Relaxed structures: Pm-3m LaPb3(110) on Pm-3m CoGa(110)

1 cell of LaPb3(110) on 3 of CoGa(110), with [001] along [1-11]; the film is strained by −0.2% and −0.2% in the plane and +0.4% along its normal. The learned potential PET-MAD placed the film on the substrate, for up to three pairs of terminations. DFT then relaxed up to 6 Å on each side of the interface, with the rest of the substrate held and the rest of the film rigid, and the same atoms of each slab alone.

The interface (18 Co, 18 Ga, 4 La and 12 Pb atoms), relaxed in r2SCAN+rVV10:
52
Lattice="2.8358 4.0104 0 -5.6716 4.0104 0 0 0 38.4" pbc="T T F"
Ga -4.256 4.011 6.893
Ga -1.42 4.011 6.893
Ga 1.416 4.011 6.893
Co -0.001 2.005 7.179
Co -2.837 6.016 7.179
Co -0.001 6.016 7.179
Ga -1.419 2.003 9.068
Ga 1.417 2.003 9.068
Co -2.837 4.008 9.103
Co -0.001 4.008 9.103
Ga -1.419 6.014 9.068
Co -2.837 8.018 9.103
Co -2.835 2.005 11.082
Co 0.001 2.005 11.082
Ga -4.254 4.01 11.06
Ga -1.418 4.01 11.06
Ga 1.417 4.01 11.06
Co -2.835 6.015 11.082
Ga -1.417 2.007 13.072
Co -5.666 4.008 13.063
Co -2.841 4.013 13.071
Co -0.001 4.013 13.072
Ga -4.251 6.017 13.075
Ga -1.421 6.018 13.084
Co -2.83 2.015 15.042
Co 0.005 2.002 15.033
Ga -4.259 4.016 15.115
Ga -1.429 4.015 15.091
Ga 1.43 4.014 15.079
Co -2.849 6.019 15.066
Co 0.041 4.1 17.004
Co -0.034 0.027 17.063
Ga -1.343 2.112 17.146
Co -2.854 4.037 17.062
Ga -1.416 6.014 17.094
Ga 1.364 2.022 17.234
Pb -2.446 7.147 19.52
La 0.191 4.773 19.627
Pb -2.583 3.89 21.24
Pb 0.269 1.878 21.286
La -2.585 6.907 22.943
Pb 0.262 4.921 23.033
Pb 0.252 1.88 24.701
Pb -2.579 3.878 24.705
La 0.255 4.883 26.452
Pb -2.578 6.89 26.451
Pb 0.246 1.887 28.196
Pb -2.563 3.87 28.205
La -2.583 6.891 29.817
Pb 0.256 4.88 30.159
Pb 0.187 1.922 31.589
Pb -2.502 3.83 31.602

The strained slab of Pm-3m LaPb3(110) alone (4 La and 12 Pb atoms), relaxed in r2SCAN+rVV10:
16
Lattice="2.8358 4.0104 0 -5.6716 4.0104 0 0 0 25.6" pbc="T T F"
Pb -2.581 6.929 6.692
La 0.256 4.926 7.157
Pb 0.357 1.847 8.435
Pb -2.686 3.999 8.421
La -2.572 6.927 10.313
Pb 0.262 4.923 10.401
Pb 0.261 1.918 12.02
Pb -2.57 3.917 12.025
La 0.264 4.922 13.771
Pb -2.57 6.929 13.77
Pb 0.255 1.925 15.515
Pb -2.554 3.909 15.524
La -2.574 6.929 17.137
Pb 0.264 4.918 17.478
Pb 0.196 1.96 18.908
Pb -2.493 3.869 18.921

The interface (18 Co, 18 Ga, 4 La and 12 Pb atoms), relaxed in r2SCAN+rVV10:
52
Lattice="2.8358 4.0104 0 -5.6716 4.0104 0 0 0 38.4" pbc="T T F"
Ga -4.256 4.011 6.561
Ga -1.42 4.011 6.561
Ga 1.416 4.011 6.561
Co -0.001 2.005 6.847
Co -2.837 6.016 6.847
Co -0.001 6.016 6.847
Ga -1.419 2.003 8.735
Ga 1.417 2.003 8.735
Ga -1.419 6.014 8.735
Co -2.837 4.008 8.77
Co -0.001 4.008 8.77
Co -2.837 8.018 8.77
Co -2.835 2.005 10.75
Co 0.001 2.005 10.75
Ga -4.254 4.01 10.728
Ga -1.418 4.01 10.728
Ga 1.417 4.01 10.728
Co -2.835 6.015 10.75
Co 0.002 0.004 12.742
Ga -1.424 2.005 12.741
Co -2.843 4.008 12.739
Co -0.004 4.008 12.737
Ga -4.247 6.015 12.743
Ga -1.428 6.014 12.738
Co 0.001 2.005 14.7
Co -2.835 6.018 14.734
Co -0.024 6.013 14.704
Ga -4.245 4.003 14.783
Ga -1.443 4.025 14.759
Ga 1.417 4.002 14.755
Ga -1.433 2.014 16.671
Co -0.026 4.004 16.687
Co -2.835 7.99 16.726
Co -2.824 4.024 16.777
Ga -4.265 5.969 16.789
Ga -1.418 6.034 16.942
Pb 1.38 4.264 18.928
Pb -1.553 3.431 19.233
La -4.208 5.049 19.983
Pb -1.267 5.983 21.69
Pb 1.561 3.946 21.954
Pb -4.063 4.931 23.514
La -1.277 2.948 23.55
Pb 1.554 3.962 25.272
Pb -1.287 5.974 25.268
Pb -1.263 2.949 26.944
La -4.105 4.953 26.983
Pb 1.539 3.97 28.705
Pb -1.419 6.067 28.782
La -1.264 2.948 30.278
Pb -4.108 4.94 30.854
Pb -1.24 5.928 31.925

The strained slab of Pm-3m LaPb3(110) alone (4 La and 12 Pb atoms), relaxed in r2SCAN+rVV10:
16
Lattice="2.8358 4.0104 0 -5.6716 4.0104 0 0 0 26.88" pbc="T T F"
Pb 1.367 4.05 6.81
Pb -1.425 3.014 7.84
La -4.159 4.958 8.372
Pb 1.414 4.03 9.953
Pb -1.361 5.989 10.029
La -1.315 2.95 11.732
Pb -4.148 4.952 11.746
Pb 1.487 3.975 13.448
Pb -1.354 5.987 13.444
Pb -1.329 2.961 15.12
La -4.172 4.965 15.159
Pb 1.472 3.983 16.881
Pb -1.485 6.079 16.957
La -1.331 2.96 18.454
Pb -4.174 4.952 19.03
Pb -1.307 5.94 20.101

The interface (18 Co, 18 Ga, 4 La and 12 Pb atoms), relaxed in r2SCAN+rVV10:
52
Lattice="2.8358 4.0104 0 -5.6716 4.0104 0 0 0 38.4" pbc="T T F"
Ga -4.256 4.011 6.799
Ga -1.42 4.011 6.799
Ga 1.416 4.011 6.799
Co -0.001 2.005 7.085
Co -2.837 6.016 7.085
Co -0.001 6.016 7.085
Ga -1.419 2.003 8.973
Ga 1.417 2.003 8.973
Co -2.837 4.008 9.008
Co -0.001 4.008 9.008
Ga -1.419 6.014 8.973
Co -2.837 8.018 9.008
Co -2.835 2.005 10.988
Co 0.001 2.005 10.988
Ga -4.254 4.01 10.966
Ga -1.418 4.01 10.966
Ga 1.417 4.01 10.966
Co -2.835 6.015 10.988
Ga -1.415 2.005 12.981
Co -5.671 4.01 12.976
Co -2.839 4.009 12.977
Co 0.004 4.01 12.977
Ga -4.253 6.015 12.979
Ga -1.42 6.014 12.981
Co 0.001 6.014 14.949
Co 0.011 2.008 14.955
Ga -4.27 4.003 15.007
Ga -1.417 4.009 14.995
Ga 1.435 4.015 15.007
Co -2.845 6.01 14.954
Co -2.899 3.995 16.943
Co 0.065 4.022 16.943
Ga -1.397 2.111 17.001
Ga -1.438 5.906 17
Co -2.835 8.019 17.005
Ga -4.253 6.013 17.104
Pb -4.192 3.436 19.329
Pb 1.362 4.577 19.328
La -1.414 4.002 21.035
Pb -4.249 6.011 21.117
Pb -1.423 1.041 22.883
Pb -1.403 6.964 22.884
Pb -1.412 4.006 24.575
La -4.25 6.009 24.576
Pb 1.418 5.011 26.318
Pb -1.412 7.009 26.322
Pb -4.248 6.013 27.903
La -1.42 4.002 28.015
Pb 1.291 5.095 29.932
Pb -1.305 6.93 29.922
La 1.413 2.002 31.122
Pb -1.422 4.002 31.661

The strained slab of Pm-3m LaPb3(110) alone (4 La and 12 Pb atoms), relaxed in r2SCAN+rVV10:
16
Lattice="2.8358 4.0104 0 -5.6716 4.0104 0 0 0 25.6" pbc="T T F"
Pb -1.324 0.938 6.678
Pb -1.474 7.053 6.693
Pb -4.241 6 8.122
La -1.407 3.999 8.471
Pb -4.249 3.005 10.099
Pb 1.445 4.991 10.089
Pb -1.403 4 11.835
La -4.241 6.003 11.836
Pb 1.428 5.005 13.579
Pb -1.403 7.003 13.583
Pb -4.239 6.007 15.164
La -1.41 3.996 15.275
Pb 1.3 5.09 17.192
Pb -1.295 6.924 17.183
La -4.249 6.007 18.383
Pb -1.413 3.996 18.922
